Relaxed structures: AlP/Al0.4375Ga0.5625P on AlAs0.0625P0.9375(001)

Each layer is strained to the substrate's lattice, and an alloy is one quasirandom cell.

A superlattice of the two layers (Al34Ga14P48), relaxed in r2SCAN:
96
Lattice="7.7442 0 0 0 7.7442 0 0 0 32.6262" pbc="T T T"
Al 3.873 0 0.688
Al 7.743 0 0.685
Al 3.873 3.872 0.688
Al 7.743 3.872 0.685
P 1.935 0 2.046
P 1.935 3.872 2.047
P 5.809 3.873 2.049
P 5.809 7.743 2.049
Al 1.936 1.936 3.409
Al 5.808 1.936 3.409
Al 1.936 5.808 3.409
Al 5.808 5.808 3.411
P 0 1.936 4.772
P 3.872 1.936 4.771
P 0 5.808 4.772
P 3.872 5.808 4.772
Al 0 0 6.134
Al 3.872 0 6.134
Al 0 3.872 6.134
Al 3.872 3.872 6.134
P 1.936 0 7.496
P 5.808 0 7.496
P 1.936 3.872 7.496
P 5.808 3.872 7.496
Al 1.936 1.936 8.858
Al 5.808 1.936 8.858
Al 1.936 5.808 8.858
Al 5.808 5.808 8.858
P 0 1.936 10.221
P 3.872 1.936 10.22
P 0 5.808 10.221
P 3.872 5.808 10.22
Al 0 0 11.584
Al 3.872 0 11.582
Al 0 3.872 11.584
Al 3.872 3.872 11.582
P 1.937 0 12.946
P 5.807 0.001 12.945
P 1.937 3.872 12.946
P 5.807 3.872 12.945
Al 1.936 1.936 14.309
Al 5.808 1.936 14.308
Al 1.936 5.808 14.308
Al 5.808 5.808 14.306
P 0 1.936 15.669
P 3.873 1.936 15.666
P 3.873 5.809 15.664
P 7.743 5.808 15.666
Al 0.001 3.874 17.025
Ga 3.874 3.874 17.027
Al 0.001 7.742 17.026
Ga 3.874 7.742 17.028
P 1.937 0.001 18.385
P 5.809 0 18.384
P 1.938 3.871 18.383
P 5.808 3.872 18.381
Al 1.938 1.938 19.741
Ga 5.804 1.938 19.74
Ga 1.939 5.806 19.739
Ga 5.805 5.806 19.739
P 3.873 1.937 21.097
P 7.743 1.936 21.095
P -0.001 5.809 21.093
P 3.873 5.808 21.096
Al 7.743 -0.001 22.452
Ga 3.875 3.874 22.451
Ga 7.742 3.875 22.45
Ga 3.876 7.743 22.45
P 1.938 0 23.808
P 1.938 3.872 23.809
P 5.807 3.872 23.811
P 5.808 7.743 23.81
Al 1.938 1.936 25.166
Al 5.806 1.935 25.169
Al 1.936 5.808 25.163
Ga 5.803 5.807 25.166
P 0 1.936 26.523
P 3.872 1.938 26.525
P 3.871 5.807 26.524
P 7.743 5.808 26.521
Al 0 3.874 27.879
Ga 3.875 3.875 27.885
Al 0 7.742 27.879
Ga 3.875 7.742 27.884
P 1.936 3.873 29.237
P 5.81 3.873 29.239
P 1.936 7.743 29.237
P 5.809 7.743 29.238
Al 1.939 1.936 30.594
Ga 5.804 1.936 30.595
Ga 1.939 5.808 30.596
Ga 5.804 5.808 30.596
P 0 1.936 31.952
P 3.871 1.936 31.957
P -0.001 5.808 31.954
P 3.872 5.808 31.959
